Relaxed surfaces of PdAl (P213)

Miller indices refer to the conventional cell with roughly a = 4.9 Å. A slab's termination, or an adsorbate's site, needn't be the most stable one. Unless it was free, the lattice is the bulk crystal's, which may come from another functional.

A (100) slab (8 Al and 8 Pd atoms), relaxed in RPBE:
16
Lattice="4.9404 0 0 0 4.9404 0 0 0 22.7048" pbc="T T F"
Pd 0.806 0.709 7.289
Al 1.724 3.121 7.343
Al 3.275 0.757 8.038
Pd 4.196 3.213 8.127
Al 0.711 1.698 9.685
Pd 1.729 4.2 9.688
Pd 3.16 1.725 10.59
Al 4.161 4.174 10.561
Pd 0.689 0.745 12.114
Al 1.69 3.236 12.144
Al 3.182 0.772 13.019
Pd 4.199 3.21 13.017
Pd 1.725 4.198 14.578
Al 0.805 1.713 14.667
Pd 3.276 1.761 15.415
Al 4.195 4.29 15.361

A (100) slab with H added as an adsorbate (16 Al, 1 H and 16 Pd atoms), relaxed in RPBE with the first 20 atoms held:
33
Lattice="4.9404 4.9404 0 -4.9404 4.9404 0 0 0 22.7048" pbc="T T F"
Pd -4.134 5.649 6.039
Pd 0.806 5.649 6.039
Al 1.724 3.121 6.093
Al 1.724 8.061 6.093
Al -1.665 5.697 6.788
Al 3.275 5.697 6.788
Pd -0.745 3.213 6.877
Pd -0.745 8.153 6.877
Al 0.711 1.698 8.435
Pd -3.212 4.2 8.438
Pd 1.729 4.2 8.438
Al 0.711 6.639 8.435
Al -0.78 4.174 9.311
Al 4.161 4.174 9.311
Pd -1.781 6.666 9.34
Pd 3.16 6.666 9.34
Pd 0.689 0.745 10.864
Al 1.69 3.236 10.894
Pd 0.689 5.685 10.864
Al 1.69 8.177 10.894
Pd -0.743 3.211 11.802
Al -1.733 5.693 11.789
Al 3.18 5.726 11.795
Pd -0.743 8.146 11.769
Pd -3.241 4.199 13.299
Pd 1.703 4.191 13.315
Al 0.776 1.705 13.413
Al 0.786 6.615 13.403
Al 4.157 4.281 14.116
Pd -1.677 6.681 14.166
Pd -1.691 1.753 14.278
Al -0.784 4.223 14.259
H -1.084 2.948 15.494

A (100) slab with H added as an adsorbate (16 Al, 1 H and 16 Pd atoms), relaxed in RPBE with the first 20 atoms held:
33
Lattice="4.9404 4.9404 0 -4.9404 4.9404 0 0 0 22.7048" pbc="T T F"
Pd -4.134 5.649 6.039
Pd 0.806 5.649 6.039
Al 1.724 3.121 6.093
Al 1.724 8.061 6.093
Al -1.665 5.697 6.788
Al 3.275 5.697 6.788
Pd -0.745 3.213 6.877
Pd -0.745 8.153 6.877
Al 0.711 1.698 8.435
Pd -3.212 4.2 8.438
Pd 1.729 4.2 8.438
Al 0.711 6.639 8.435
Al -0.78 4.174 9.311
Al 4.161 4.174 9.311
Pd -1.781 6.666 9.34
Pd 3.16 6.666 9.34
Pd 0.689 0.745 10.864
Al 1.69 3.236 10.894
Pd 0.689 5.685 10.864
Al 1.69 8.177 10.894
Pd -0.739 3.226 11.79
Al -1.762 5.713 11.765
Al 3.203 5.702 11.769
Pd -0.748 8.129 11.788
Pd -3.209 4.191 13.302
Pd 1.754 4.182 13.332
Al 0.826 1.715 13.413
Al 0.847 6.664 13.384
Pd -1.648 1.757 14.168
Al -0.731 4.243 14.158
Al 4.216 4.291 14.152
Pd -1.606 6.713 14.229
H -0.958 5.573 15.369

A (100) slab with H added as an adsorbate (16 Al, 1 H and 16 Pd atoms), relaxed in RPBE with the first 20 atoms held:
33
Lattice="4.9404 4.9404 0 -4.9404 4.9404 0 0 0 22.7048" pbc="T T F"
Pd -4.134 5.649 6.039
Pd 0.806 5.649 6.039
Al 1.724 3.121 6.093
Al 1.724 8.061 6.093
Al -1.665 5.697 6.788
Al 3.275 5.697 6.788
Pd -0.745 3.213 6.877
Pd -0.745 8.153 6.877
Al 0.711 1.698 8.435
Pd -3.212 4.2 8.438
Pd 1.729 4.2 8.438
Al 0.711 6.639 8.435
Al -0.78 4.174 9.311
Al 4.161 4.174 9.311
Pd -1.781 6.666 9.34
Pd 3.16 6.666 9.34
Pd 0.689 0.745 10.864
Al 1.69 3.236 10.894
Pd 0.689 5.685 10.864
Al 1.69 8.177 10.894
Pd -0.73 3.199 11.778
Al -1.756 5.708 11.755
Al 3.16 5.693 11.765
Pd -0.741 8.148 11.761
Pd -3.226 4.197 13.308
Al 0.742 1.673 13.406
Pd 1.709 4.2 13.402
Al 0.757 6.642 13.416
Pd -1.712 1.759 14.142
Al -0.789 4.311 14.103
Al 4.209 4.316 14.101
Pd -1.708 6.728 14.171
H 1.756 2.813 14.605

A (100) slab with CO added as an adsorbate (16 Al, 1 C, 1 O and 16 Pd atoms), relaxed in RPBE with the first 20 atoms held:
34
Lattice="4.9404 4.9404 0 -4.9404 4.9404 0 0 0 22.7048" pbc="T T F"
Pd -4.134 5.649 6.039
Pd 0.806 5.649 6.039
Al 1.724 3.121 6.093
Al 1.724 8.061 6.093
Al -1.665 5.697 6.788
Al 3.275 5.697 6.788
Pd -0.745 3.213 6.877
Pd -0.745 8.153 6.877
Al 0.711 1.698 8.435
Pd -3.212 4.2 8.438
Pd 1.729 4.2 8.438
Al 0.711 6.639 8.435
Al -0.78 4.174 9.311
Al 4.161 4.174 9.311
Pd -1.781 6.666 9.34
Pd 3.16 6.666 9.34
Pd 0.689 0.745 10.864
Al 1.69 3.236 10.894
Pd 0.689 5.685 10.864
Al 1.69 8.177 10.894
Pd -0.741 3.217 11.755
Al -1.754 5.75 11.806
Al 3.195 5.722 11.763
Pd -0.742 8.137 11.823
Pd -3.196 4.225 13.316
Pd 1.741 4.22 13.305
Al 0.837 1.738 13.415
Al 0.837 6.675 13.404
Al -0.728 4.297 14.08
Al 4.213 4.341 14.126
Pd -1.644 1.795 14.16
Pd -1.612 6.778 14.349
C -1.623 6.896 16.32
O -1.629 6.882 17.474

A (100) slab with CO added as an adsorbate (16 Al, 1 C, 1 O and 16 Pd atoms), relaxed in RPBE with the first 20 atoms held:
34
Lattice="4.9404 4.9404 0 -4.9404 4.9404 0 0 0 22.7048" pbc="T T F"
Pd -4.134 5.649 6.039
Pd 0.806 5.649 6.039
Al 1.724 3.121 6.093
Al 1.724 8.061 6.093
Al -1.665 5.697 6.788
Al 3.275 5.697 6.788
Pd -0.745 3.213 6.877
Pd -0.745 8.153 6.877
Al 0.711 1.698 8.435
Pd -3.212 4.2 8.438
Pd 1.729 4.2 8.438
Al 0.711 6.639 8.435
Al -0.78 4.174 9.311
Al 4.161 4.174 9.311
Pd -1.781 6.666 9.34
Pd 3.16 6.666 9.34
Pd 0.689 0.745 10.864
Al 1.69 3.236 10.894
Pd 0.689 5.685 10.864
Al 1.69 8.177 10.894
Pd -0.741 3.204 11.764
Al -1.756 5.71 11.768
Al 3.192 5.702 11.782
Pd -0.747 8.148 11.819
Pd -3.221 4.191 13.306
Pd 1.727 4.185 13.309
Al 0.791 1.692 13.411
Al 0.787 6.64 13.402
Al -0.751 4.257 14.122
Pd -1.68 1.759 14.162
Al 4.204 4.28 14.226
Pd -1.699 6.643 14.258
C -1.036 8.04 15.899
O -1.168 7.707 17.012
